Relaxed point defects in Cr5N6 (P63/mcm)

Each is one defect in a periodic cell, named by the atoms that it adds and removes. Nearby atoms may have rearranged, and its site needn't be the most stable one. Unless it was free, the lattice is the bulk crystal's, which may come from another functional.

One N vacancy (Cr40N47, net moment 1 μB), relaxed in r2SCAN:
87
Lattice="9.3818 0.0058 0 -14.0676 8.122 0 0 0 10.0602" pbc="T T T"
Cr 2.366 1.319 0.004
Cr -4.7 2.716 0.012
Cr -0.063 2.709 0.01
Cr -9.358 5.409 0.006
Cr -4.683 5.423 0.011
Cr -7.029 6.77 0.01
Cr -2.334 6.762 0.006
N 3.066 0.008 1.329
N 0.814 1.414 1.318
N 5.51 1.413 1.332
N -1.525 2.66 1.33
N 3.145 2.666 1.326
N -3.961 4.057 1.336
N 0.734 4.059 1.327
N -6.22 5.471 1.34
N -1.527 5.474 1.335
N -8.572 6.723 1.335
N -3.883 6.723 1.335
N -6.3 8.123 1.335
Cr 1.53 0.005 2.519
Cr 6.227 0.006 2.523
Cr -0.762 1.329 2.521
Cr 3.922 1.335 2.521
Cr -3.109 2.737 2.521
Cr 1.58 2.74 2.517
Cr -5.501 4.061 2.524
Cr -0.805 4.066 2.523
Cr -7.801 5.391 2.525
Cr -3.109 5.393 2.525
Cr -10.143 6.8 2.522
Cr -5.452 6.801 2.528
N 3.069 0.009 3.712
N 7.768 0.009 3.711
N 0.815 1.414 3.712
N 5.501 1.414 3.708
N -1.528 2.663 3.711
N 3.15 2.668 3.71
N -3.958 4.061 3.712
N 0.732 4.064 3.712
N -6.221 5.472 3.717
N -1.528 5.475 3.71
N -8.571 6.73 3.71
N -3.879 6.73 3.712
Cr 7.038 1.358 5.041
Cr 4.689 2.703 5.036
Cr -4.688 5.411 5.042
Cr -0.005 5.419 5.031
Cr -7.04 6.775 5.042
Cr -2.345 6.773 5.042
Cr 2.329 1.367 5.053
Cr 0.003 2.708 5.062
N -0.741 4.072 6.342
N -7.835 5.48 6.35
N 6.31 0.013 6.37
N -0.827 1.402 6.362
N 3.894 1.398 6.356
N -3.166 2.654 6.373
N -5.413 4.065 6.357
N -3.144 5.462 6.365
N -10.193 6.717 6.371
N -5.498 6.72 6.373
N -12.449 8.119 6.352
N 1.529 2.647 6.465
Cr -1.586 2.733 7.549
Cr 0.815 4.122 7.506
Cr -10.908 8.122 7.546
Cr 0.763 1.265 7.559
Cr 5.454 1.331 7.562
Cr 3.141 2.748 7.55
Cr -3.876 4.063 7.559
Cr -6.26 5.388 7.561
Cr -1.581 5.387 7.555
Cr -8.606 6.805 7.557
Cr -3.912 6.786 7.564
Cr -6.224 8.123 7.567
N 1.623 0.006 8.75
N 6.308 0.009 8.75
N 3.859 1.415 8.747
N -5.429 4.061 8.747
N -0.684 4.062 8.732
N -7.824 5.459 8.745
N -3.147 5.454 8.75
N -10.191 6.715 8.743
N -5.497 6.719 8.748
N -0.772 1.41 8.751
N -3.159 2.652 8.751
Cr 7.034 1.349 10.058
